Relaxed structures: Ta8Nb3

Films of Ta8Nb3 were cut with (001), (100) or (110) faces. Each has the bulk's composition, and bare surfaces. Indices refer to the conventional cell of the ordered crystal (C2/m). On the cubic axes of the simpler crystal in which Nb and Ta aren't told apart, (001) is of the type {311}, (100) is of the type {332} and (110) is of the type {741}. The in-plane lattice was held at the bulk's, and all atoms relaxed.

The (001) surface of Ta8Nb3 (C2/m), 10.9 Å film, relaxed in r2SCAN:
22
Lattice="8.0924 -0.0015 0 -1.3434 4.4667 0 0 0 23.3565" pbc="T T F"
Ta 1.122 0.337 6.784
Ta 3.81 1.146 7.037
Ta 6.604 1.986 7.602
Nb 1.321 2.833 7.924
Ta 3.979 3.632 8.419
Nb 6.694 4.449 8.982
Ta 2.625 0.79 9.417
Nb 5.289 1.591 9.891
Ta -0.069 2.415 10.434
Ta 2.622 3.224 10.96
Ta 5.376 4.052 11.402
Ta 1.384 0.416 11.955
Ta 4.138 1.244 12.397
Ta 6.829 2.054 12.922
Nb 1.471 2.878 13.465
Ta 4.134 3.679 13.939
Nb 0.066 0.02 14.375
Ta 2.781 0.836 14.937
Nb 5.439 1.636 15.432
Ta 0.156 2.482 15.754
Ta 2.949 3.322 16.319
Ta 5.638 4.131 16.573

The (001) surface of Ta8Nb3 (C2/m), 10.9 Å film, relaxed in PBEsol:
22
Lattice="8.0337 -0.0002 0 -1.3329 4.4319 0 0 0 23.3565" pbc="T T F"
Ta 1.129 0.339 6.808
Ta 3.797 1.142 7.076
Ta 6.561 1.973 7.615
Nb 1.312 2.811 7.954
Ta 3.955 3.606 8.443
Nb 6.649 4.416 8.999
Ta 2.612 0.786 9.44
Nb 5.258 1.581 9.907
Ta -0.063 2.397 10.442
Ta 2.612 3.202 10.965
Ta 5.338 4.022 11.403
Ta 1.373 0.413 11.953
Ta 4.1 1.233 12.392
Ta 6.774 2.037 12.914
Nb 1.453 2.854 13.45
Ta 4.099 3.649 13.916
Nb 0.063 0.019 14.357
Ta 2.756 0.829 14.913
Nb 5.4 1.624 15.403
Ta 0.151 2.462 15.742
Ta 2.915 3.293 16.281
Ta 5.583 4.095 16.549

The (100) surface of Ta8Nb3 (C2/m), 7.7 Å film, relaxed in r2SCAN:
11
Lattice="4.6643 0 0 0 5.4899 0 0 0 19.9469" pbc="T T F"
Ta 0 3.523 6.779
Ta 2.332 5.044 7.301
Nb 0 0.934 7.849
Ta 2.332 2.522 8.483
Ta 0 4.006 9.349
Nb 2.332 0.005 9.973
Ta 0 1.494 10.598
Ta 2.332 2.979 11.464
Nb 0 4.566 12.098
Ta 2.332 0.456 12.646
Ta 0 1.978 13.168

The (100) surface of Ta8Nb3 (C2/m), 7.7 Å film, relaxed in PBEsol:
11
Lattice="4.628 0 0 0 5.4441 0 0 0 19.9469" pbc="T T F"
Ta 0 3.498 6.793
Ta 2.314 5.001 7.307
Nb 0 0.936 7.863
Ta 2.314 2.505 8.496
Ta 0 3.973 9.355
Nb 2.314 0.005 9.973
Ta 0 1.482 10.592
Ta 2.314 2.949 11.451
Nb 0 4.518 12.084
Ta 2.314 0.453 12.64
Ta 0 1.957 13.154
